Relaxed structures from a DFT study of these cases:
- the reaction O-H* + SiMe2(NMe2)2 → O-SiMe2(NMe2)* + HNMe2 (SiMe2(NMe2)2 = bis(dimethylamino)dimethylsilane) on amorphous SiO2 with 4.1 OH per nm²
- bis(dimethylamino)dimethylsilane adsorbed on amorphous SiO2 with 4.1 OH per nm²

They can include metastable forms and reference structures, such as a clean host or a free molecule. Learned potentials proposed many of the starting structures, and made any amorphous part.

A slab (C6H30N2O60Si30), relaxed in r2SCAN+rVV10 with the first 34 atoms held:
128
Lattice="12.0481 0 0 -0.1842 12.0409 0 0 0 32.5" pbc="T T F"
H 6.495 8.504 6
H 1.397 2.37 6.221
H 5.891 4.253 6.189
H 11.44 11.547 6.236
O 0.269 11.59 6.618
O 0.771 2.226 6.933
O 8.161 3.645 7.092
H 10.634 4.226 7.212
Si 6.606 3.958 7.436
Si 6.571 8.685 7.449
Si 0.771 0.764 7.654
O 7.192 10.182 7.744
H 2.94 4.14 7.884
Si 9.444 3.98 8.027
O 5.941 2.668 8.148
O 7.549 7.546 8.092
O 5.076 8.57 8.086
O 2.237 0.405 8.21
O 6.488 5.182 8.481
O 9.145 0.083 8.704
O 11.695 0.874 8.784
O 9.067 5.368 8.81
O 3.884 10.753 8.875
O 9.703 2.679 8.951
Si 7.654 6.183 8.968
Si 7.948 10.878 9
Si 3.326 0.06 9.346
Si 10.2 1.178 9.301
Si 4.285 9.267 9.312
O 8.806 9.659 9.647
O 2.968 8.441 9.835
O 6.863 11.426 10.101
O 5.329 9.28 10.562
O 2.308 11.819 10.685
Si 3.015 4.286 9.329
O 3.003 5.882 9.464
O 4.471 1.163 9.66
Si 5.368 2.512 9.67
O 4.385 3.744 9.991
O 1.805 3.566 10.138
O 7.315 6.417 10.535
Si 2.847 7.02 10.567
O 6.534 2.614 10.807
O 10.348 1.091 10.903
Si 9.197 9.466 11.213
O 1.395 6.804 11.261
O 10.686 9.983 11.493
O 11.728 3.267 11.555
O 4.13 7.026 11.574
Si 1.295 3.302 11.654
O 8.998 7.952 11.711
Si 7.107 11.484 11.705
O 9.043 3.17 11.786
Si 10.452 2.349 11.929
Si 4.96 8.397 11.908
Si 7.609 2.428 12.013
Si 7.654 7.076 11.965
Si 2.005 0.275 12.142
O 7.962 0.853 12.053
O 8.173 10.349 12.1
O 1.945 1.912 12.225
O 0.331 11.774 12.377
O 6.403 7.987 12.494
O 1.704 4.583 12.602
Si 1.171 6.129 12.722
O 5.862 11.312 12.725
O 3.967 9.253 12.848
Si 11.409 10.572 12.813
O 7.942 6.038 13.162
O 11.718 6.134 13.337
O 2.762 11.619 13.271
O 10.726 1.817 13.419
O 0.209 9.316 13.382
O 7.116 2.76 13.518
O 1.964 7.175 13.697
O 10.322 11.222 13.844
Si 3.367 10.27 13.955
Si 1.163 8.446 14.366
Si 5.955 11.268 14.375
Si 10.31 0.681 14.5
H 8.015 10.386 14.484
H 1.602 3.63 14.72
Si 8.271 6.426 14.72
O 9.726 7.163 14.738
O 6.236 0.719 14.949
O 8.764 1.004 14.861
Si 7.372 1.864 14.876
Si 11.215 6.558 14.852
O 2.282 9.486 14.881
O 7.135 10.253 14.858
O 4.572 10.672 14.938
H 7.033 8.273 15.146
O 7.138 7.342 15.392
O 0.169 7.725 15.43
H 0.973 2.203 15.551
O 8.415 5.062 15.601
C 1.624 3.07 15.654
O 11.267 0.689 15.78
H 2.652 2.725 15.814
H 9.35 4.885 15.826
O 11.146 5.272 15.82
H 2.206 5.576 15.934
H 7.538 3.708 16.057
O 7.226 2.787 16.175
H 11.947 4.722 16.18
H 11.279 1.366 16.516
N 1.166 3.941 16.756
C 2.094 5.077 16.9
H 3.094 4.76 17.22
H 9.335 2.465 17.581
H 10.308 3.943 17.598
H 1.702 5.803 17.611
H 2.212 1.03 17.864
N 11.383 2.175 18.026
C 10.156 2.982 18.087
Si 0.834 3.06 18.254
H 10.326 0.414 18.459
H 3.171 2.347 18.531
C 2.201 1.846 18.59
H 0.021 0.286 18.678
C 11.214 0.945 18.811
H 9.849 3.172 19.123
H -0.02 5.121 19.35
H 2.12 1.409 19.587
C 0.656 4.308 19.623
H 11.081 1.152 19.882
H 1.616 4.747 19.902
H 0.246 3.825 20.514

A slab (C6H30N2O60Si30), relaxed in r2SCAN+rVV10 with the first 34 atoms held:
128
Lattice="12.0481 0 0 -0.1842 12.0409 0 0 0 32.5" pbc="T T F"
H 6.495 8.504 6
H 1.397 2.37 6.221
H 5.891 4.253 6.189
H 11.44 11.547 6.236
O 0.269 11.59 6.618
O 0.771 2.226 6.933
O 8.161 3.645 7.092
H 10.634 4.226 7.212
Si 6.606 3.958 7.436
Si 6.571 8.685 7.449
Si 0.771 0.764 7.654
O 7.192 10.182 7.744
H 2.94 4.14 7.884
Si 9.444 3.98 8.027
O 5.941 2.668 8.148
O 7.549 7.546 8.092
O 5.076 8.57 8.086
O 2.237 0.405 8.21
O 6.488 5.182 8.481
O 9.145 0.083 8.704
O 11.695 0.874 8.784
O 9.067 5.368 8.81
O 3.884 10.753 8.875
O 9.703 2.679 8.951
Si 7.654 6.183 8.968
Si 7.948 10.878 9
Si 3.326 0.06 9.346
Si 10.2 1.178 9.301
Si 4.285 9.267 9.312
O 8.806 9.659 9.647
O 2.968 8.441 9.835
O 6.863 11.426 10.101
O 5.329 9.28 10.562
O 2.308 11.819 10.685
Si 3.015 4.296 9.326
O 3.031 5.892 9.45
O 4.473 1.161 9.66
Si 5.364 2.513 9.667
O 4.377 3.739 9.993
O 1.795 3.6 10.139
O 7.32 6.419 10.536
Si 2.855 7.017 10.563
O 6.531 2.624 10.8
O 10.343 1.092 10.903
Si 9.193 9.473 11.217
O 1.406 6.778 11.25
O 11.723 3.268 11.547
O 10.676 10 11.508
O 4.135 7.027 11.575
Si 1.29 3.311 11.652
O 8.996 7.96 11.716
Si 7.102 11.492 11.705
O 9.039 3.179 11.784
Si 10.447 2.357 11.92
Si 4.962 8.399 11.911
O 7.956 0.864 12.043
Si 7.603 2.438 12.005
Si 7.656 7.076 11.968
Si 2.007 0.284 12.139
O 8.173 10.361 12.106
O 1.952 1.919 12.198
O 0.329 11.791 12.372
O 6.404 7.987 12.497
O 1.686 4.574 12.624
Si 1.172 6.127 12.723
O 5.859 11.327 12.727
Si 11.423 10.581 12.817
O 3.973 9.258 12.851
O 7.945 6.036 13.165
O 11.713 6.163 13.314
O 2.759 11.623 13.268
O 10.719 1.821 13.411
O 0.228 9.327 13.372
O 7.097 2.773 13.506
O 1.968 7.184 13.682
O 10.365 11.232 13.885
Si 3.366 10.275 13.955
H 3.675 4.347 14.157
H 4.269 5.999 14.33
Si 1.172 8.448 14.361
Si 5.944 11.285 14.379
Si 10.276 0.694 14.481
H 8.003 10.403 14.491
H 1.668 2.987 14.722
Si 8.29 6.421 14.721
O 9.738 7.164 14.734
O 8.725 0.988 14.812
C 4.242 5.012 14.805
Si 11.229 6.559 14.844
O 6.202 0.743 14.947
Si 7.348 1.877 14.863
H 5.276 4.641 14.861
O 2.288 9.488 14.883
O 7.124 10.276 14.869
O 4.565 10.683 14.941
H 3.163 2.134 15.128
H 7.041 8.26 15.154
O 7.153 7.33 15.399
O 0.174 7.736 15.422
C 2.251 2.571 15.545
O 8.455 5.057 15.601
O 11.166 0.789 15.832
O 11.211 5.263 15.796
H 9.387 4.906 15.858
H 1.671 1.755 15.98
H 7.586 3.71 16.054
N 3.638 5.103 16.125
O 7.251 2.795 16.167
H 0.025 4.948 16.317
H 10.895 1.454 16.469
H 4.371 7.025 16.591
Si 2.667 3.867 16.806
H 5.455 5.706 17.035
C 4.399 6.001 16.982
N 1.102 4.566 17.364
H 1.737 6.57 17.449
H 0.331 2.632 17.712
H 4.496 2.772 18.018
H 3.998 6.015 17.996
C 1.2 5.854 18.067
C 0.323 3.62 18.176
H 0.196 6.248 18.249
C 3.495 3.108 18.3
H 11.335 3.964 18.256
H 2.948 2.24 18.676
H 1.708 5.757 19.035
H 3.609 3.811 19.129
H 0.727 3.519 19.19

A slab (C6H30N2O60Si30), relaxed in r2SCAN+rVV10 with the first 34 atoms held:
128
Lattice="12.0481 0 0 -0.1842 12.0409 0 0 0 32.5" pbc="T T F"
H 6.495 8.504 6
H 1.397 2.37 6.221
H 5.891 4.253 6.189
H 11.44 11.547 6.236
O 0.269 11.59 6.618
O 0.771 2.226 6.933
O 8.161 3.645 7.092
H 10.634 4.226 7.212
Si 6.606 3.958 7.436
Si 6.571 8.685 7.449
Si 0.771 0.764 7.654
O 7.192 10.182 7.744
H 2.94 4.14 7.884
Si 9.444 3.98 8.027
O 5.941 2.668 8.148
O 7.549 7.546 8.092
O 5.076 8.57 8.086
O 2.237 0.405 8.21
O 6.488 5.182 8.481
O 9.145 0.083 8.704
O 11.695 0.874 8.784
O 9.067 5.368 8.81
O 3.884 10.753 8.875
O 9.703 2.679 8.951
Si 7.654 6.183 8.968
Si 7.948 10.878 9
Si 3.326 0.06 9.346
Si 10.2 1.178 9.301
Si 4.285 9.267 9.312
O 8.806 9.659 9.647
O 2.968 8.441 9.835
O 6.863 11.426 10.101
O 5.329 9.28 10.562
O 2.308 11.819 10.685
Si 3.009 4.29 9.328
O 3.011 5.885 9.46
O 4.474 1.161 9.661
Si 5.365 2.515 9.669
O 4.376 3.74 9.991
O 1.792 3.581 10.138
O 7.324 6.422 10.536
Si 2.85 7.02 10.566
O 6.531 2.629 10.806
O 10.353 1.098 10.903
Si 9.196 9.47 11.213
O 1.396 6.805 11.254
O 10.684 9.999 11.474
O 11.729 3.27 11.578
O 4.132 7.026 11.575
Si 1.298 3.314 11.66
O 9.001 7.96 11.721
Si 7.106 11.489 11.705
O 9.043 3.175 11.802
Si 10.451 2.353 11.932
Si 4.963 8.396 11.91
O 7.966 0.861 12.023
Si 7.604 2.432 12.011
Si 7.661 7.073 11.971
Si 2.01 0.288 12.139
O 8.177 10.358 12.104
O 1.959 1.924 12.216
O 0.329 11.8 12.368
O 6.405 7.98 12.5
O 1.707 4.594 12.603
Si 1.171 6.136 12.719
O 5.869 11.326 12.733
O 3.972 9.26 12.844
Si 11.431 10.573 12.785
O 7.96 6.025 13.157
O 11.718 6.161 13.326
O 0.253 9.323 13.318
O 2.764 11.629 13.266
O 10.721 1.8 13.422
O 7.099 2.741 13.517
O 1.971 7.183 13.689
Si 3.369 10.279 13.949
O 10.353 11.191 13.853
Si 1.176 8.463 14.34
H 7.974 10.324 14.421
Si 5.948 11.266 14.386
Si 10.267 0.654 14.462
H 2.185 3.323 14.701
H 3.457 5.466 14.728
Si 8.307 6.358 14.723
O 8.708 0.903 14.773
O 9.735 7.139 14.762
Si 7.36 1.834 14.868
H 0.474 2.922 14.915
Si 11.243 6.576 14.855
O 2.28 9.505 14.874
O 7.12 10.241 14.862
O 4.564 10.671 14.942
O 6.198 0.718 14.97
H 4.363 4.025 15.215
H 7 8.137 15.196
C 1.444 2.977 15.417
O 7.146 7.212 15.437
O 0.158 7.788 15.401
O 8.518 4.969 15.549
C 3.948 4.973 15.569
H 1.704 1.959 15.73
O 11.171 0.853 15.791
H 9.44 4.843 15.846
O 11.283 5.304 15.837
H 4.794 5.602 15.862
H 7.647 3.653 16.065
H 0.136 4.864 16.096
O 7.302 2.741 16.18
H 10.998 0.293 16.549
N 1.37 3.901 16.558
H 3.45 2.023 17.101
Si 2.864 4.731 17.067
H 1.712 6.906 17.163
H 11.646 3.052 17.322
H 5.114 2.397 17.568
C 0.606 3.301 17.663
C 2.379 6.357 17.831
C 4.07 2.424 17.906
H 1.083 2.386 18.033
H 3.254 6.984 18.01
N 3.637 3.766 18.266
H 0.531 4.006 18.491
H 3.973 1.748 18.765
H 1.859 6.228 18.783
H 5.51 4.431 19.03
C 4.453 4.333 19.322
H 4.086 5.319 19.606
H 4.417 3.695 20.214

A slab (C6H30N2O60Si30), relaxed in r2SCAN+rVV10 with the first 34 atoms held:
128
Lattice="12.0481 0 0 -0.1842 12.0409 0 0 0 32.5" pbc="T T F"
H 6.495 8.504 6
H 1.397 2.37 6.221
H 5.891 4.253 6.189
H 11.44 11.547 6.236
O 0.269 11.59 6.618
O 0.771 2.226 6.933
O 8.161 3.645 7.092
H 10.634 4.226 7.212
Si 6.606 3.958 7.436
Si 6.571 8.685 7.449
Si 0.771 0.764 7.654
O 7.192 10.182 7.744
H 2.94 4.14 7.884
Si 9.444 3.98 8.027
O 5.941 2.668 8.148
O 7.549 7.546 8.092
O 5.076 8.57 8.086
O 2.237 0.405 8.21
O 6.488 5.182 8.481
O 9.145 0.083 8.704
O 11.695 0.874 8.784
O 9.067 5.368 8.81
O 3.884 10.753 8.875
O 9.703 2.679 8.951
Si 7.654 6.183 8.968
Si 7.948 10.878 9
Si 3.326 0.06 9.346
Si 10.2 1.178 9.301
Si 4.285 9.267 9.312
O 8.806 9.659 9.647
O 2.968 8.441 9.835
O 6.863 11.426 10.101
O 5.329 9.28 10.562
O 2.308 11.819 10.685
Si 3.014 4.296 9.325
O 3.022 5.892 9.455
O 4.473 1.162 9.662
Si 5.365 2.515 9.669
O 4.376 3.74 9.992
O 1.791 3.601 10.135
O 7.315 6.42 10.534
Si 2.855 7.019 10.567
O 6.53 2.631 10.805
O 10.354 1.095 10.904
Si 9.193 9.476 11.219
O 1.407 6.789 11.263
O 10.675 10.003 11.52
Si 1.293 3.313 11.649
O 11.727 3.27 11.561
O 4.134 7.029 11.578
O 8.998 7.959 11.708
Si 7.104 11.493 11.707
O 9.045 3.177 11.791
Si 10.451 2.352 11.932
Si 4.961 8.401 11.91
O 7.964 0.865 12.024
Si 7.607 2.436 12.007
Si 7.653 7.084 11.962
Si 2.005 0.277 12.135
O 8.168 10.358 12.105
O 1.955 1.913 12.183
O 0.334 11.78 12.393
O 6.406 7.999 12.492
O 1.697 4.574 12.623
Si 1.173 6.123 12.727
O 5.862 11.342 12.737
O 3.969 9.26 12.849
Si 11.412 10.578 12.839
O 7.931 6.049 13.164
O 11.711 6.155 13.318
O 2.759 11.625 13.271
O 10.728 1.821 13.425
O 0.208 9.312 13.394
O 7.109 2.758 13.513
O 1.965 7.169 13.704
O 10.364 11.233 13.905
Si 3.363 10.272 13.954
H 1.112 2.162 14.434
Si 1.163 8.436 14.374
Si 5.94 11.299 14.389
Si 10.299 0.705 14.522
H 8.013 10.475 14.594
Si 8.257 6.468 14.716
O 9.717 7.202 14.707
O 8.719 0.928 14.783
Si 11.195 6.569 14.829
Si 7.377 1.859 14.868
O 2.279 9.487 14.883
O 7.114 10.284 14.885
O 4.557 10.69 14.942
O 6.2 0.751 14.971
H 2.577 2.99 14.98
H 7.037 8.332 15.133
C 1.522 2.805 15.214
H 0.977 3.749 15.176
O 7.13 7.398 15.377
O 0.168 7.708 15.438
O 8.395 5.121 15.623
O 11.092 5.248 15.739
H 1.763 0.236 15.784
H 9.339 4.925 15.8
O 11.1 0.844 15.896
H 7.593 3.721 16.029
H 11.879 1.419 16.134
O 7.324 2.788 16.167
H 3.19 1.078 16.411
N 1.342 2.158 16.519
H 11.645 4.875 16.532
C 2.117 0.91 16.57
H 2.836 5.083 16.827
H 3.856 3.768 17.399
H 1.971 0.407 17.525
C 2.977 4.372 17.644
H 10.771 2.631 17.659
Si 1.51 3.255 17.873
N 0.053 4.263 17.893
H 10 4.176 18.042
C 10.866 3.542 18.251
H 1.011 6.094 18.334
H 3.217 4.94 18.544
H 11.304 6.099 18.528
C 0.161 5.504 18.675
H 10.841 3.279 19.314
C 1.626 2.266 19.444
H 0.852 1.498 19.503
H 2.597 1.774 19.534
H 0.267 5.312 19.75
H 1.512 2.921 20.311

A slab (C6H30N2O60Si30), relaxed in r2SCAN+rVV10 with the first 34 atoms held:
128
Lattice="12.0481 0 0 -0.1842 12.0409 0 0 0 32.5" pbc="T T F"
H 6.495 8.504 6
H 1.397 2.37 6.221
H 5.891 4.253 6.189
H 11.44 11.547 6.236
O 0.269 11.59 6.618
O 0.771 2.226 6.933
O 8.161 3.645 7.092
H 10.634 4.226 7.212
Si 6.606 3.958 7.436
Si 6.571 8.685 7.449
Si 0.771 0.764 7.654
O 7.192 10.182 7.744
H 2.94 4.14 7.884
Si 9.444 3.98 8.027
O 5.941 2.668 8.148
O 7.549 7.546 8.092
O 5.076 8.57 8.086
O 2.237 0.405 8.21
O 6.488 5.182 8.481
O 9.145 0.083 8.704
O 11.695 0.874 8.784
O 9.067 5.368 8.81
O 3.884 10.753 8.875
O 9.703 2.679 8.951
Si 7.654 6.183 8.968
Si 7.948 10.878 9
Si 3.326 0.06 9.346
Si 10.2 1.178 9.301
Si 4.285 9.267 9.312
O 8.806 9.659 9.647
O 2.968 8.441 9.835
O 6.863 11.426 10.101
O 5.329 9.28 10.562
O 2.308 11.819 10.685
Si 3.007 4.296 9.329
O 3.003 5.891 9.47
O 4.472 1.164 9.662
Si 5.364 2.517 9.673
O 4.374 3.744 9.99
O 1.788 3.596 10.139
O 7.316 6.415 10.536
Si 2.845 7.024 10.577
O 6.514 2.634 10.831
O 10.349 1.088 10.9
Si 9.195 9.47 11.214
O 1.4 6.804 11.286
O 11.706 3.278 11.545
O 10.689 9.974 11.49
Si 1.272 3.312 11.649
O 4.127 7.035 11.584
O 8.996 7.957 11.709
Si 7.111 11.493 11.707
O 9.04 3.181 11.78
Si 10.442 2.351 11.919
Si 4.958 8.405 11.913
O 7.971 0.865 12.019
Si 7.609 2.434 12.019
Si 7.651 7.083 11.964
Si 2.002 0.282 12.133
O 8.184 10.364 12.103
O 1.916 1.912 12.187
O 0.333 11.769 12.35
O 6.403 7.997 12.49
O 1.662 4.574 12.626
Si 1.163 6.126 12.745
O 5.877 11.348 12.747
Si 11.449 10.546 12.793
O 3.975 9.273 12.851
O 7.938 6.06 13.175
O 0.271 9.292 13.325
O 2.756 11.635 13.27
O 10.719 1.798 13.403
O 11.705 6.16 13.356
O 7.164 2.741 13.547
H 5.457 4.697 13.526
H 4.488 2.488 13.585
O 1.971 7.153 13.73
H 3.879 5.382 13.928
O 10.412 11.183 13.881
Si 3.371 10.291 13.956
H 2.905 3.003 14.172
C 4.803 4.973 14.36
Si 1.19 8.45 14.365
Si 5.957 11.297 14.4
Si 10.319 0.647 14.468
C 3.92 2.739 14.489
H 8.025 10.473 14.628
Si 8.235 6.496 14.726
O 9.704 7.209 14.744
O 8.754 0.859 14.781
Si 11.193 6.627 14.849
Si 7.437 1.834 14.893
H 5.286 5.77 14.927
O 2.296 9.496 14.884
O 7.12 10.259 14.881
O 4.566 10.706 14.942
O 6.256 0.735 15.005
H 3.868 1.837 15.101
H 7.063 8.407 15.114
N 4.574 3.817 15.216
O 7.123 7.466 15.351
O 0.158 7.777 15.425
O 8.313 5.162 15.651
O 11.23 0.769 15.799
H 1.952 5.314 15.859
O 11.114 5.354 15.862
H 9.21 4.96 15.96
H 7.536 3.681 16.087
O 7.56 2.714 16.219
H 1.569 3.613 16.215
H 11.944 4.968 16.173
H 10.934 1.363 16.491
C 2.072 4.51 16.592
Si 3.915 4.13 16.798
H 4.927 7.447 16.808
H 3.246 6.898 16.85
C 4.2 6.855 17.377
H 3.476 1.792 17.491
H 1.614 4.816 17.536
N 4.642 5.485 17.544
H 5.166 2.216 17.739
H 6.696 5.957 17.707
C 4.144 2.591 17.821
C 5.915 5.394 18.233
H 6.239 4.354 18.307
H 4.063 7.343 18.351
H 3.929 2.786 18.873
H 5.839 5.798 19.251

A slab (C6H30N2O60Si30), relaxed in r2SCAN+rVV10 with the first 34 atoms held:
128
Lattice="12.0481 0 0 -0.1842 12.0409 0 0 0 32.5" pbc="T T F"
H 6.495 8.504 6
H 1.397 2.37 6.221
H 5.891 4.253 6.189
H 11.44 11.547 6.236
O 0.269 11.59 6.618
O 0.771 2.226 6.933
O 8.161 3.645 7.092
H 10.634 4.226 7.212
Si 6.606 3.958 7.436
Si 6.571 8.685 7.449
Si 0.771 0.764 7.654
O 7.192 10.182 7.744
H 2.94 4.14 7.884
Si 9.444 3.98 8.027
O 5.941 2.668 8.148
O 7.549 7.546 8.092
O 5.076 8.57 8.086
O 2.237 0.405 8.21
O 6.488 5.182 8.481
O 9.145 0.083 8.704
O 11.695 0.874 8.784
O 9.067 5.368 8.81
O 3.884 10.753 8.875
O 9.703 2.679 8.951
Si 7.654 6.183 8.968
Si 7.948 10.878 9
Si 3.326 0.06 9.346
Si 10.2 1.178 9.301
Si 4.285 9.267 9.312
O 8.806 9.659 9.647
O 2.968 8.441 9.835
O 6.863 11.426 10.101
O 5.329 9.28 10.562
O 2.308 11.819 10.685
Si 3.02 4.297 9.326
O 3.042 5.894 9.447
O 4.474 1.16 9.66
Si 5.367 2.512 9.669
O 4.38 3.738 9.994
O 1.798 3.608 10.14
O 7.317 6.42 10.535
Si 2.859 7.016 10.562
O 6.533 2.62 10.804
O 10.347 1.095 10.904
O 1.409 6.775 11.243
Si 9.191 9.469 11.216
O 11.723 3.273 11.54
O 10.676 9.997 11.496
O 4.134 7.029 11.579
Si 1.289 3.317 11.652
O 8.995 7.956 11.715
Si 7.103 11.491 11.705
O 9.041 3.176 11.792
Si 10.452 2.36 11.921
Si 4.963 8.401 11.912
O 7.967 0.86 12.035
Si 7.606 2.432 12.01
Si 7.654 7.073 11.968
Si 2.003 0.287 12.136
O 8.168 10.354 12.106
O 1.949 1.922 12.195
O 0.323 11.796 12.365
O 6.405 7.988 12.499
O 1.678 4.578 12.627
Si 1.165 6.132 12.717
O 5.86 11.334 12.729
Si 11.421 10.58 12.804
O 3.975 9.261 12.852
O 7.939 6.028 13.16
O 11.703 6.185 13.296
O 2.752 11.624 13.267
O 10.738 1.827 13.414
O 0.233 9.333 13.358
O 7.105 2.755 13.514
O 1.965 7.186 13.678
O 10.35 11.221 13.868
Si 3.362 10.278 13.954
H 3.635 4.366 14.189
H 4.26 6.004 14.386
Si 1.168 8.45 14.352
H 7.971 10.347 14.407
Si 5.942 11.284 14.381
Si 10.286 0.694 14.465
H 1.633 2.993 14.716
Si 8.289 6.404 14.718
O 9.723 7.177 14.721
O 8.731 0.952 14.797
Si 11.217 6.571 14.829
Si 7.367 1.86 14.872
H 5.23 4.621 14.924
C 4.205 5.014 14.852
O 2.283 9.491 14.88
O 7.12 10.263 14.855
O 4.558 10.69 14.941
O 6.211 0.734 14.965
H 3.132 2.15 15.131
H 7.014 8.218 15.157
O 7.141 7.293 15.409
O 0.161 7.75 15.411
C 2.212 2.576 15.541
O 8.481 5.039 15.586
O 11.211 0.89 15.787
H 9.422 4.891 15.824
O 11.202 5.274 15.769
H 1.629 1.757 15.965
H 7.633 3.687 16.063
O 7.285 2.777 16.176
N 3.579 5.107 16.163
H 0.017 4.95 16.318
H 11.074 0.269 16.505
H 4.348 7.007 16.652
Si 2.598 3.862 16.818
C 4.346 5.981 17.038
H 5.395 5.662 17.108
N 1.022 4.557 17.354
H 0.109 2.664 17.539
H 1.686 6.547 17.526
H 3.928 5.999 18.045
H 4.41 2.768 18.056
C 0.198 3.593 18.104
C 1.124 5.817 18.106
H 11.24 4.002 18.236
C 3.402 3.097 18.323
H 0.121 6.218 18.277
H 2.851 2.223 18.677
H 0.617 3.379 19.093
H 1.607 5.678 19.081
H 3.496 3.791 19.161

A slab (H12O60Si29), relaxed in r2SCAN+rVV10 with the first 34 atoms held:
101
Lattice="12.0481 0 0 -0.1842 12.0409 0 0 0 32.5" pbc="T T F"
H 6.495 8.504 6
H 1.397 2.37 6.221
H 5.891 4.253 6.189
H 11.44 11.547 6.236
O 0.269 11.59 6.618
O 0.771 2.226 6.933
O 8.161 3.645 7.092
H 10.634 4.226 7.212
Si 6.606 3.958 7.436
Si 6.571 8.685 7.449
Si 0.771 0.764 7.654
O 7.192 10.182 7.744
H 2.94 4.14 7.884
Si 9.444 3.98 8.027
O 5.941 2.668 8.148
O 7.549 7.546 8.092
O 5.076 8.57 8.086
O 2.237 0.405 8.21
O 6.488 5.182 8.481
O 9.145 0.083 8.704
O 11.695 0.874 8.784
O 9.067 5.368 8.81
O 3.884 10.753 8.875
O 9.703 2.679 8.951
Si 7.654 6.183 8.968
Si 7.948 10.878 9
Si 3.326 0.06 9.346
Si 10.2 1.178 9.301
Si 4.285 9.267 9.312
O 8.806 9.659 9.647
O 2.968 8.441 9.835
O 6.863 11.426 10.101
O 5.329 9.28 10.562
O 2.308 11.819 10.685
Si 3.012 4.296 9.331
O 3.022 5.892 9.46
O 4.471 1.162 9.657
Si 5.362 2.512 9.663
O 4.378 3.741 9.99
O 1.797 3.609 10.159
O 7.308 6.463 10.517
Si 2.859 7.021 10.57
O 6.535 2.616 10.784
O 10.346 1.095 10.902
Si 9.183 9.481 11.22
O 1.412 6.795 11.273
O 10.661 10.022 11.502
O 11.724 3.278 11.559
O 4.136 7.033 11.583
Si 1.291 3.316 11.672
O 9.003 7.969 11.744
Si 7.088 11.499 11.708
O 9.034 3.171 11.759
Si 10.445 2.36 11.923
Si 4.975 8.399 11.921
Si 7.598 2.441 11.997
Si 7.669 7.071 11.959
Si 2.004 0.289 12.136
O 7.95 0.865 12.06
O 8.149 10.354 12.106
O 1.956 1.925 12.213
O 0.319 11.814 12.36
O 6.406 7.941 12.529
O 1.685 4.582 12.65
Si 1.17 6.131 12.733
O 5.839 11.335 12.718
Si 11.402 10.618 12.809
O 3.992 9.251 12.874
O 7.988 5.913 13.024
O 11.701 6.161 13.324
O 2.748 11.614 13.258
O 10.731 1.814 13.405
O 0.215 9.359 13.354
O 7.059 2.81 13.476
O 1.931 7.185 13.728
O 10.336 11.258 13.871
Si 3.373 10.286 13.961
H 7.941 10.315 14.349
Si 1.141 8.487 14.355
Si 5.943 11.328 14.378
Si 10.252 0.719 14.491
Si 8.575 5.636 14.5
O 9.282 4.181 14.569
O 8.719 1.071 14.842
O 6.192 0.797 14.912
Si 7.332 1.942 14.852
Si 11.277 6.523 14.873
O 9.686 6.773 14.887
O 2.278 9.499 14.878
O 7.139 10.366 14.879
O 4.558 10.726 14.944
H 10.076 4.121 15.119
O 0.09 7.804 15.401
O 7.366 5.62 15.591
H 6.682 6.293 15.552
O 11.165 0.814 15.825
O 11.538 5.233 15.844
H 7.189 3.812 16.076
O 7.186 2.848 16.165
H 0.376 5.053 16.164
H 10.777 1.228 16.597
